Relaxed surfaces of In2TeSe2 (I41md)

Miller indices refer to the conventional cell with roughly a = 7.9 Å, c = 11.8 Å. A slab's termination, or an adsorbate's site, needn't be the most stable one. Unless it was free, the lattice is the bulk crystal's, which may come from another functional.

A (100) slab (12 In, 12 Se and 6 Te atoms), relaxed in r2SCAN+rVV10:
30
Lattice="7.698 0 0 0 11.4407 0 0 0 25.9511" pbc="T T F"
In 0 7.846 6.894
Se 3.849 4.655 7.612
Te 3.849 2.286 8.6
Se 1.94 8.264 8.985
Se 5.757 8.264 8.985
Te 0 3.947 9.394
In 2.062 5.732 9.367
In 5.636 5.732 9.367
In 0 8.589 10.738
Se 0 11.192 10.997
In 3.849 3.052 11.261
Se 3.849 5.645 11.304
Se 1.895 2.568 12.976
Se 5.803 2.568 12.976
Te 0 6.95 12.976
Te 3.849 9.635 12.976
In 1.767 11.401 12.976
In 5.931 11.401 12.976
Se 3.849 5.645 14.647
In 3.849 3.052 14.69
Se 0 11.192 14.954
In 0 8.589 15.213
Te 0 3.947 16.557
In 2.062 5.732 16.584
In 5.636 5.732 16.584
Se 1.94 8.264 16.966
Se 5.757 8.264 16.966
Te 3.849 2.286 17.351
Se 3.849 4.655 18.339
In 0 7.846 19.057

A (100) slab (12 In, 12 Se and 6 Te atoms), relaxed in r2SCAN+rVV10 with the first 14 atoms held:
30
Lattice="7.698 0 0 0 11.4407 0 0 0 26.1939" pbc="T T F"
In 0 8.583 11.019
Se 0 11.175 11.14
Se 3.849 5.454 11.205
In 3.849 2.862 11.326
In 1.771 0.002 13.097
In 5.927 0.002 13.097
Se 1.892 2.594 13.097
Se 5.806 2.594 13.097
Te 0 6.803 13.097
Te 3.849 9.663 13.097
In 3.849 2.862 14.868
Se 3.849 5.454 14.989
Se 0 11.175 15.054
In 0 8.583 15.175
Se 4.128 5.282 7.297
In 5.247 3.172 8.254
Se 1.68 8.29 9.012
In 2.233 5.885 9.161
Te 4 1.016 9.273
In 5.661 6.245 9.379
Te 7.581 4.154 9.572
Se 5.532 8.681 9.567
Te 0.117 4.154 16.621
Se 2.166 8.681 16.627
In 2.037 6.245 16.815
Te 3.698 1.016 16.921
In 5.465 5.885 17.033
Se 6.018 8.29 17.182
In 2.451 3.172 17.94
Se 3.57 5.282 18.897

A (101) slab (8 In, 8 Se and 4 Te atoms), relaxed in r2SCAN+rVV10 with the first 7 atoms held:
20
Lattice="7.698 0 0 -3.849 6.8947 0 0 0 26.3831" pbc="T T F"
Se 3.849 1.284 11.234
Se -1.957 4.749 11.207
Se 1.957 4.749 11.207
In 0 3.983 12.826
Te 0 1.347 13.557
Se 0 6.066 14.374
Te 3.849 3.72 15.153
Te 0 4.906 7.306
Se 3.849 3.227 7.7
Te 0 2.236 8.064
In 2.272 2.741 9.629
In 5.426 2.741 9.629
In 0 5.909 9.914
In -1.774 5.208 16.15
In 1.774 5.208 16.15
In 0 1.571 16.332
Se 1.947 0.415 17.611
Se 5.751 0.415 17.611
Se 0 3.848 17.586
In 3.849 5.936 19.253

A (110) slab (12 In, 12 Se and 6 Te atoms), relaxed in r2SCAN+rVV10 with the first 14 atoms held:
30
Lattice="7.8963 0 0 -0.3917 7.8866 0 0 0 30.8869" pbc="T T F"
In 6.643 6.978 12.613
Se 0.761 1.186 12.745
Se 0.565 5.129 12.699
In 6.839 3.035 12.83
Te 4.341 7.14 14.083
In 0.669 4.849 15.335
Se 2.606 3.125 15.421
Se 6.554 3.125 15.466
In 4.617 4.849 15.552
Te 0.393 7.14 16.804
Se 4.709 1.186 18.142
In 2.891 3.035 18.057
Se 4.513 5.129 18.188
In 2.695 6.978 18.274
Se 5.126 2.327 7.277
In 2.687 2.098 7.662
Te 0.484 3.297 8.651
Se 2.368 7.645 9.015
In 4.992 1.128 9.624
Se 6.306 7.082 9.952
In 0.762 0.96 10.138
Te 4.444 3.005 11.576
Te 0.496 3.005 19.311
In 4.71 0.96 20.749
Se 2.358 7.082 20.935
In 1.044 1.128 21.263
Se 6.316 7.645 21.871
Te 4.432 3.297 22.236
In 6.635 2.098 23.225
Se 1.177 2.327 23.61

A (211) slab (16 In, 16 Se and 8 Te atoms), relaxed in r2SCAN+rVV10 with the first 13 atoms held:
40
Lattice="7.8963 0 0 -3.3606 13.0221 0 0 0 28.4322" pbc="T T F"
Te 1.176 10.118 11.734
In 7.035 1.349 12.312
Se 0.957 3.064 13.007
In -0.666 5.022 13.763
In -2.496 11.676 13.829
In 1.452 11.585 14.026
Te 5.124 8.98 14.206
Se 2.802 0.184 14.628
Se 1.153 6.666 14.614
Se 6.75 0.166 14.669
Te 4.928 4.26 15.03
In -0.47 8.514 15.609
Se 1.348 10.229 16.304
In 3.668 2.188 7.799
Se 4.843 4.992 7.977
Te 0.84 2.779 8.623
Se 4.339 9.407 8.574
In 3.846 7.022 9.103
In 5.061 4.395 10.535
In 1.102 4.418 10.697
In 3.619 10.552 10.708
Te 4.564 1.787 11.199
Se -0.957 6.016 11.301
Se -2.641 12.453 11.256
Se 3.073 6.063 11.382
In -0.148 12.259 17.037
In 1.262 5.931 17.229
In 5.147 5.709 17.428
Te 1.196 3.042 17.501
Se -0.806 7.399 17.944
Se 4.971 0.809 18.016
Se 3.202 7.215 18.134
Te -2.302 11.724 18.706
In 3.608 2.958 18.958
Se 5.673 4.248 19.488
In 0.427 1.399 19.882
In 4.468 0.102 20.532
Te -0.431 10.789 20.498
Se 2.639 1.969 21.202
Se 6.661 0.694 21.684
